Relaxed crystal structures

Co3Ir7 (C2/m), relaxed in r2SCAN:
{"group": "C2/m", "cell": {"a": 13.577, "b": 3.777, "c": 5.325, "beta": 101.83}, "sites": [["Co", "2a", 0, 0, 0], ["Co", "4i", 0.1966, 0, 0.6025], ["Ir", "2c", 0, 0, 0.5], ["Ir", "4i", 0.2014, 0, 0.1111], ["Ir", "4i", 0.398, 0, 0.697], ["Ir", "4i", 0.3994, 0, 0.1955]]}

MnIr2 (Cmmm), relaxed in r2SCAN:
{"group": "Cmmm", "cell": {"a": 11.501, "b": 3.84, "c": 3.76}, "sites": [["Mn", "4g", 0.3353, 0, 0], ["Ir", "4h", 0.1677, 0, 0.5], ["Ir", "2c", 0.5, 0, 0.5], ["Ir", "2a", 0, 0, 0]]}

CrIr5 (Cmmm), relaxed in r2SCAN:
{"group": "Cmmm", "cell": {"a": 3.816, "b": 11.463, "c": 3.821}, "sites": [["Cr", "2a", 0, 0, 0], ["Ir", "2c", 0.5, 0, 0.5], ["Ir", "4i", 0, 0.3367, 0], ["Ir", "4j", 0, 0.1656, 0.5]]}

Co2Ir (P-3m1), relaxed in r2SCAN:
{"group": "P-3m1", "cell": {"a": 2.626, "c": 12.274}, "sites": [["Ir", "2d", "1/3", "2/3", 0.0942], ["Co", "2d", "1/3", "2/3", 0.7348], ["Co", "2d", "1/3", "2/3", 0.4197]]}

Co2Ir (P63/mmc), relaxed in r2SCAN:
{"group": "P6_3/mmc", "cell": {"a": 2.628, "c": 12.304}, "sites": [["Ir", "2c", "1/3", "2/3", 0.25], ["Co", "4f", "1/3", "2/3", 0.5773]]}
